Relaxed crystal structures

LiVSe2 (P-3m1), relaxed in r2SCAN+rVV10:
{"group": "P-3m1", "cell": {"a": 3.674, "c": 6.26}, "sites": [["V", "1a", 0, 0, 0], ["Li", "1b", 0, 0, 0.5], ["Se", "2d", "1/3", "2/3", 0.2334]]}

VSeCl (P-3m1), relaxed in r2SCAN+rVV10:
{"group": "P-3m1", "cell": {"a": 3.551, "c": 11.839}, "sites": [["V", "2c", 0, 0, 0.2463], ["Se", "2d", "1/3", "2/3", 0.1303], ["Cl", "2d", "1/3", "2/3", 0.6273]]}

VSeI (P-3m1), relaxed in r2SCAN+rVV10:
{"group": "P-3m1", "cell": {"a": 3.871, "c": 12.396}, "sites": [["V", "2c", 0, 0, 0.2081], ["Se", "2d", "1/3", "2/3", 0.1224], ["I", "2d", "1/3", "2/3", 0.6445]]}

VSCl (P-3m1), relaxed in r2SCAN+rVV10:
{"group": "P-3m1", "cell": {"a": 3.463, "c": 11.569}, "sites": [["V", "2c", 0, 0, 0.2341], ["S", "2d", "1/3", "2/3", 0.1294], ["Cl", "2d", "1/3", "2/3", 0.6319]]}

V2CCl2 (P-3m1), relaxed in r2SCAN+rVV10:
{"group": "P-3m1", "cell": {"a": 3.186, "c": 8.277}, "sites": [["C", "1a", 0, 0, 0], ["V", "2d", "1/3", "2/3", 0.1126], ["Cl", "2d", "1/3", "2/3", 0.6868]]}

VSBr (P-3m1), relaxed in r2SCAN+rVV10:
{"group": "P-3m1", "cell": {"a": 3.568, "c": 11.958}, "sites": [["V", "2c", 0, 0, 0.2205], ["S", "2d", "1/3", "2/3", 0.1262], ["Br", "2d", "1/3", "2/3", 0.6369]]}
